Relaxed crystal structures

LaZn10Al2 (Fmmm), relaxed in r2SCAN:
{"group": "Fmmm", "cell": {"a": 5.299, "b": 12.559, "c": 12.57}, "sites": [["La", "4a", 0, 0, 0], ["Zn", "8d", 0.25, 0, 0.25], ["Zn", "16m", 0, 0.1107, 0.3859], ["Zn", "16m", 0, 0.1782, 0.1792], ["Al", "8e", 0.25, 0.25, 0]]}

Ni4Zn3Al (Im-3m), relaxed in r2SCAN:
{"group": "Im-3m", "cell": {"a": 5.707}, "sites": [["Al", "2a", 0, 0, 0], ["Zn", "6b", 0, 0.5, 0.5], ["Ni", "8c", 0.25, 0.25, 0.25]]}

Ni4Ga3Al (Im-3m), relaxed in r2SCAN:
{"group": "Im-3m", "cell": {"a": 5.748}, "sites": [["Al", "2a", 0, 0, 0], ["Ga", "6b", 0, 0.5, 0.5], ["Ni", "8c", 0.25, 0.25, 0.25]]}

RhZn2Al (Fm-3m), relaxed in r2SCAN:
{"group": "Fm-3m", "cell": {"a": 6.034}, "sites": [["Rh", "4a", 0, 0, 0], ["Al", "4b", 0.5, 0.5, 0.5], ["Zn", "8c", 0.25, 0.25, 0.25]]}

VZn2Al (P4/mmm), relaxed in r2SCAN:
{"group": "P4/mmm", "cell": {"a": 3.781, "c": 3.885}, "sites": [["V", "1a", 0, 0, 0], ["Al", "1c", 0.5, 0.5, 0], ["Zn", "2e", 0, 0.5, 0.5]]}

Ti2Zn3Al3 (Pmmm), relaxed in PBEsol:
{"group": "Pmmm", "cell": {"a": 3.852, "b": 3.92, "c": 7.794}, "sites": [["Ti", "1a", 0, 0, 0], ["Ti", "1c", 0, 0, 0.5], ["Al", "1f", 0.5, 0.5, 0], ["Zn", "1h", 0.5, 0.5, 0.5], ["Al", "2s", 0.5, 0, 0.2553], ["Zn", "2r", 0, 0.5, 0.2536]]}

Nb2Zn3Al3 (Pmmm), relaxed in PBEsol:
{"group": "Pmmm", "cell": {"a": 3.867, "b": 3.956, "c": 7.832}, "sites": [["Nb", "1a", 0, 0, 0], ["Nb", "1c", 0, 0, 0.5], ["Al", "1f", 0.5, 0.5, 0], ["Zn", "1h", 0.5, 0.5, 0.5], ["Al", "2s", 0.5, 0, 0.2551], ["Zn", "2r", 0, 0.5, 0.254]]}

Nb2Zn5Al (P4/mmm), relaxed in r2SCAN:
{"group": "P4/mmm", "cell": {"a": 3.893, "c": 7.886}, "sites": [["Nb", "1a", 0, 0, 0], ["Nb", "1b", 0, 0, 0.5], ["Al", "1c", 0.5, 0.5, 0], ["Zn", "1d", 0.5, 0.5, 0.5], ["Zn", "4i", 0, 0.5, 0.2545]]}

Ti3Zn4Al5 (Pmmm), relaxed in PBEsol:
{"group": "Pmmm", "cell": {"a": 3.851, "b": 3.922, "c": 11.729}, "sites": [["Ti", "1a", 0, 0, 0], ["Ti", "2q", 0, 0, 0.3319], ["Zn", "1f", 0.5, 0.5, 0], ["Al", "2t", 0.5, 0.5, 0.3317], ["Al", "2s", 0.5, 0, 0.1625], ["Zn", "2r", 0, 0.5, 0.1634], ["Al", "1d", 0.5, 0, 0.5], ["Zn", "1g", 0, 0.5, 0.5]]}

Ti3Zn4Al5 (Pmmm), relaxed in r2SCAN:
{"group": "Pmmm", "cell": {"a": 3.868, "b": 11.81, "c": 3.925}, "sites": [["Ti", "1a", 0, 0, 0], ["Ti", "2m", 0, 0.3325, 0], ["Zn", "1f", 0.5, 0.5, 0], ["Al", "2o", 0.5, 0.1678, 0], ["Al", "1d", 0.5, 0, 0.5], ["Al", "2p", 0.5, 0.3378, 0.5], ["Zn", "1g", 0, 0.5, 0.5], ["Zn", "2n", 0, 0.1676, 0.5]]}

MoZn2Al (I4/mmm), relaxed in PBEsol:
{"group": "I4/mmm", "cell": {"a": 3.634, "c": 8.622}, "sites": [["Mo", "2a", 0, 0, 0], ["Al", "2b", 0, 0, 0.5], ["Zn", "4d", 0, 0.5, 0.25]]}

Zr3Zn4Al5 (Pmmm), relaxed in r2SCAN:
{"group": "Pmmm", "cell": {"a": 4.021, "b": 4.074, "c": 12.195}, "sites": [["Zr", "1a", 0, 0, 0], ["Zr", "2q", 0, 0, 0.3323], ["Zn", "1f", 0.5, 0.5, 0], ["Al", "2t", 0.5, 0.5, 0.3319], ["Al", "2s", 0.5, 0, 0.1634], ["Zn", "2r", 0, 0.5, 0.164], ["Al", "1d", 0.5, 0, 0.5], ["Zn", "1g", 0, 0.5, 0.5]]}
